Relaxed surfaces of CePd2Sn3 (Pbcm)

Miller indices refer to the conventional cell with roughly a = 14.0 Å, b = 6.3 Å, c = 6.2 Å. A slab's termination, or an adsorbate's site, needn't be the most stable one. Unless it was free, the lattice is the bulk crystal's, which may come from another functional.

A (101) slab (16 Ce, 32 Pd and 48 Sn atoms), relaxed in r2SCAN:
96
Lattice="6.3099 0 0 0.0001 30.4397 0 0 0 26.2233" pbc="T T F"
Pd 3.118 0.483 8.426
Sn 5.663 8.732 8.39
Pd 3.118 15.702 8.426
Sn 5.663 23.952 8.39
Sn 1.479 2.581 8.551
Sn 4.827 2.565 8.575
Sn 1.479 17.801 8.551
Sn 4.827 17.785 8.575
Sn 3.246 7.025 8.651
Pd 4.804 11.17 8.702
Ce 6.182 14.619 8.716
Sn 3.246 22.245 8.651
Pd 4.804 26.39 8.702
Ce 6.182 29.838 8.716
Sn 3.072 13.157 9.003
Sn 3.072 28.377 9.003
Ce 0.044 5.627 9.211
Ce 0.045 20.847 9.211
Pd 3.175 4.552 9.482
Pd 3.175 19.772 9.482
Pd 1.688 8.858 9.723
Pd 1.688 24.078 9.723
Sn 0.74 11.568 10.037
Sn 0.74 26.788 10.037
Pd 0.038 1.676 10.849
Pd 0.038 16.896 10.849
Sn 3.829 10.011 10.896
Sn 3.829 25.231 10.896
Pd 4.708 12.635 11.203
Pd 4.708 27.855 11.203
Ce 3.238 0.576 11.271
Ce 3.238 15.796 11.271
Sn 1.615 3.729 11.549
Sn 6.147 8.166 11.542
Sn 1.616 18.949 11.549
Sn 6.147 23.386 11.542
Sn 4.708 3.709 11.552
Sn 4.708 18.929 11.552
Sn 0.106 14.552 11.995
Sn 0.107 29.772 11.995
Ce 3.082 6.877 12.06
Ce 3.082 22.097 12.06
Pd 1.49 10.217 12.312
Pd 1.49 25.437 12.312
Pd 6.292 5.678 12.494
Pd 6.292 20.898 12.494
Sn 2.434 12.809 12.725
Sn 2.434 28.029 12.725
Sn 5.588 11.287 13.5
Sn 5.588 26.507 13.5
Pd 3.137 3.198 13.73
Pd 3.137 18.418 13.73
Pd 4.647 13.88 13.913
Pd 4.647 29.099 13.913
Ce 6.235 1.998 14.163
Sn 3.26 9.544 14.23
Ce 6.235 17.218 14.163
Sn 3.26 24.763 14.23
Sn 2.991 0.71 14.682
Sn 4.771 5.147 14.675
Sn 1.553 5.166 14.672
Sn 2.991 15.93 14.682
Sn 1.553 20.386 14.672
Sn 4.771 20.367 14.675
Ce 0.081 8.301 14.953
Pd 1.553 11.461 15.022
Ce 0.081 23.521 14.953
Pd 1.553 26.68 15.022
Sn 0.675 14.085 15.331
Sn 0.675 29.305 15.331
Pd 3.192 7.2 15.375
Pd 3.192 22.42 15.375
Sn 3.898 12.527 16.188
Sn 3.898 27.747 16.188
Pd 4.843 0.019 16.5
Pd 4.844 15.239 16.5
Pd 0.02 4.323 16.743
Pd 0.02 19.543 16.743
Ce 3.202 3.249 17.013
Ce 3.202 18.469 17.013
Sn 6.23 10.937 17.224
Sn 6.23 26.157 17.224
Ce 3.031 9.477 17.51
Pd 1.653 12.925 17.523
Ce 3.031 24.697 17.51
Pd 1.653 28.145 17.523
Sn 0.095 1.85 17.571
Sn 0.095 17.07 17.571
Sn 1.675 6.308 17.65
Sn 4.636 6.296 17.672
Sn 1.675 21.528 17.65
Sn 4.636 21.516 17.672
Sn 2.511 0.143 17.836
Pd 6.278 8.391 17.798
Sn 2.511 15.363 17.836
Pd 6.278 23.611 17.798

A (110) slab (16 Ce, 32 Pd and 48 Sn atoms), relaxed in r2SCAN:
96
Lattice="12.426 0 0 0 15.2596 0 0 0 26.5567" pbc="T T F"
Sn 4.655 8.22 8.001
Sn 10.868 8.22 8.001
Pd 4.661 2.791 8.571
Pd 10.874 2.791 8.571
Sn 0.091 0.63 8.731
Sn 3.021 0.627 8.735
Sn 6.303 0.63 8.731
Sn 9.233 0.627 8.735
Sn 4.654 11.399 8.709
Sn 10.867 11.399 8.709
Ce 1.558 3.82 9.123
Ce 7.771 3.82 9.123
Sn 4.672 5.375 9.147
Sn 10.885 5.375 9.147
Sn 1.54 7.223 9.437
Sn 7.753 7.223 9.437
Ce 1.548 12.586 9.415
Ce 7.761 12.586 9.415
Pd 4.664 13.882 9.602
Pd 10.877 13.882 9.602
Pd 0.107 9.556 9.691
Pd 2.992 9.551 9.694
Pd 6.32 9.556 9.691
Pd 9.205 9.551 9.694
Pd 1.553 1.527 11.078
Pd 7.766 1.527 11.078
Sn 4.659 8.095 11.266
Sn 10.872 8.095 11.266
Ce 4.663 2.622 11.366
Ce 10.876 2.622 11.366
Pd 0.012 5.806 11.391
Pd 3.092 5.806 11.37
Pd 6.225 5.806 11.391
Pd 9.305 5.806 11.37
Sn 3.119 14.673 11.681
Sn 6.202 14.674 11.683
Sn 9.332 14.673 11.681
Sn 12.415 14.674 11.683
Sn 1.549 10.209 11.838
Sn 7.762 10.209 11.838
Ce 4.659 11.58 12.148
Ce 10.872 11.58 12.148
Sn 1.555 3.808 12.403
Sn 7.768 3.808 12.403
Pd 1.553 12.722 12.713
Pd 7.766 12.722 12.713
Sn 1.564 7.427 13.001
Sn 7.777 7.427 13.001
Sn 4.649 5.223 13.556
Sn 10.862 5.223 13.556
Pd 4.659 15.188 13.844
Pd 10.872 15.188 13.844
Sn 4.658 8.842 14.153
Sn 10.871 8.842 14.153
Ce 1.554 1.071 14.409
Ce 7.767 1.071 14.409
Sn 4.664 2.441 14.718
Sn 10.877 2.441 14.718
Sn 0.011 13.237 14.873
Sn 3.094 13.238 14.876
Sn 6.224 13.237 14.873
Sn 9.307 13.238 14.876
Pd 3.121 6.844 15.187
Pd 6.201 6.844 15.166
Pd 9.334 6.844 15.187
Pd 12.414 6.844 15.166
Ce 1.55 10.028 15.191
Ce 7.763 10.028 15.191
Sn 1.554 4.555 15.291
Sn 7.767 4.555 15.291
Pd 4.66 11.123 15.478
Pd 10.873 11.123 15.478
Pd 3.221 3.099 16.862
Pd 6.106 3.094 16.865
Pd 9.434 3.099 16.862
Pd 12.319 3.094 16.865
Pd 1.548 14.028 16.955
Pd 7.761 14.028 16.955
Ce 4.665 0.064 17.142
Ce 10.878 0.064 17.142
Sn 4.673 5.428 17.12
Sn 10.886 5.428 17.12
Sn 1.541 7.275 17.409
Sn 7.754 7.275 17.409
Ce 4.655 8.83 17.434
Ce 10.868 8.83 17.434
Sn 1.559 1.252 17.847
Sn 7.772 1.252 17.847
Sn 3.192 12.023 17.822
Sn 6.122 12.021 17.826
Sn 9.405 12.023 17.822
Sn 12.335 12.021 17.826
Pd 1.552 9.86 17.986
Pd 7.765 9.86 17.986
Sn 1.558 4.43 18.555
Sn 7.771 4.43 18.555

A (100) slab (8 Ce, 16 Pd and 24 Sn atoms), relaxed in r2SCAN:
48
Lattice="6.3099 0 0 0.0001 12.426 0 0 0 27.7586" pbc="T T F"
Sn 5.821 1.553 7.774
Sn 3.644 4.66 7.774
Sn 5.821 7.766 7.774
Sn 3.644 10.873 7.774
Pd 1.577 0 8.563
Pd 1.577 3.106 8.561
Pd 1.578 6.213 8.563
Pd 1.578 9.319 8.561
Sn 3.488 1.554 9.556
Sn 5.977 4.659 9.556
Sn 3.488 7.767 9.556
Sn 5.977 10.872 9.556
Ce 0.175 1.551 11.133
Ce 2.98 4.662 11.133
Ce 0.175 7.764 11.133
Ce 2.98 10.875 11.133
Pd 3.219 1.553 12.234
Pd 6.246 4.66 12.234
Pd 3.219 7.766 12.234
Pd 6.246 10.873 12.234
Sn 1.577 0 13.86
Sn 4.732 0 13.899
Sn 1.577 3.106 13.86
Sn 4.732 3.106 13.899
Sn 1.578 6.213 13.86
Sn 4.732 6.213 13.899
Sn 1.578 9.319 13.86
Sn 4.732 9.319 13.899
Pd 0.064 1.553 15.524
Pd 3.091 4.66 15.524
Pd 0.064 7.766 15.524
Pd 3.091 10.873 15.524
Ce 3.33 1.551 16.625
Ce 6.135 4.662 16.625
Ce 3.33 7.764 16.625
Ce 6.135 10.875 16.625
Sn 0.333 1.554 18.202
Sn 2.822 4.659 18.202
Sn 0.333 7.767 18.202
Sn 2.822 10.872 18.202
Pd 4.732 0 19.195
Pd 4.732 3.107 19.198
Pd 4.732 6.213 19.196
Pd 4.732 9.319 19.198
Sn 2.666 1.553 19.985
Sn 0.489 4.66 19.985
Sn 2.666 7.766 19.985
Sn 0.489 10.873 19.985

A (201) slab (16 Ce, 32 Pd and 48 Sn atoms, net moment 0.3 μB), relaxed in r2SCAN:
96
Lattice="6.3099 0 0 0.0001 18.6399 0 0 0 35.1121" pbc="T T F"
Sn 3.575 12.608 7.917
Pd 1.906 14.449 8.688
Ce 0.169 11.41 8.8
Sn 1.499 8.264 9.092
Sn 4.845 8.265 9.153
Sn 3.785 16.251 9.262
Pd 3.208 10.436 9.43
Pd 3.124 6.242 9.678
Sn 6.009 14.513 10.11
Sn 2.772 0.481 10.223
Ce 6.182 5.265 10.305
Pd 1.418 16.616 10.637
Sn 3.043 4.02 11.035
Ce 2.981 13.388 11.11
Pd 4.738 1.985 11.214
Sn 5.653 18.137 11.359
Pd 0.067 8.028 11.595
Sn 1.594 10.242 11.618
Sn 4.74 10.209 11.64
Pd 6.27 12.449 11.843
Sn 0.713 2.741 12.444
Ce 3.246 7.18 12.374
Sn 3.34 16.626 12.504
Pd 1.641 0.103 12.764
Pd 4.711 4.094 13.233
Ce 0.068 15.498 13.356
Sn 0.093 6.187 13.471
Sn 3.784 1.541 13.713
Pd 3.11 10.186 13.865
Sn 1.557 12.391 14.045
Sn 4.708 12.384 14.05
Pd 3.148 14.602 14.187
Sn 2.451 4.772 14.68
Ce 6.212 9.316 14.732
Sn 6.156 0.03 14.799
Pd 1.488 2.166 15.028
Pd 4.705 6.115 15.559
Sn 3.047 8.246 15.681
Ce 3.035 17.601 15.747
Sn 5.594 3.527 15.864
Pd 0.017 12.265 16.257
Sn 1.539 14.496 16.37
Sn 4.703 14.46 16.389
Pd 6.234 16.688 16.529
Sn 0.654 6.863 16.967
Sn 3.208 2.125 17.115
Ce 3.202 11.363 17.057
Pd 1.546 4.245 17.289
Pd 4.702 8.179 17.825
Sn 0.054 10.298 18
Ce 0.046 1.06 18.057
Sn 3.808 5.56 18.146
Pd 3.08 14.376 18.584
Sn 1.548 16.604 18.724
Sn 4.695 16.567 18.744
Pd 3.172 0.158 18.857
Sn 2.44 8.896 19.25
Sn 6.202 4.177 19.432
Ce 6.19 13.463 19.367
Pd 1.55 6.308 19.555
Pd 4.643 10.257 20.085
Sn 3.001 12.393 20.313
Ce 3.057 3.111 20.384
Sn 5.606 7.652 20.433
Pd 6.303 16.463 20.927
Sn 1.553 0.04 21.065
Sn 4.71 0.033 21.069
Pd 6.265 2.237 21.249
Sn 0.629 10.883 21.4
Sn 3.248 6.238 21.643
Ce 3.223 15.564 21.755
Pd 1.556 8.331 21.88
Pd 4.796 12.322 22.348
Sn 0.186 14.437 22.609
Ce 0.09 5.243 22.739
Sn 3.867 9.684 22.67
Pd 3.114 18.614 23.273
Sn 1.585 2.215 23.475
Sn 4.747 2.182 23.496
Pd 3.222 4.396 23.518
Sn 2.5 12.927 23.757
Pd 1.582 10.44 23.901
Ce 6.137 17.673 24.003
Sn 6.198 8.404 24.078
Pd 4.577 14.445 24.478
Ce 3.028 7.162 24.809
Sn 5.926 11.943 24.89
Sn 2.858 16.545 25.001
Pd 6.281 6.182 25.437
Pd 0.049 1.992 25.684
Sn 0.631 14.813 25.856
Sn 1.691 4.159 25.96
Sn 4.652 4.164 26.021
Ce 3.33 1.008 26.314
Pd 5.061 16.617 26.429
Sn 0.416 18.462 27.198
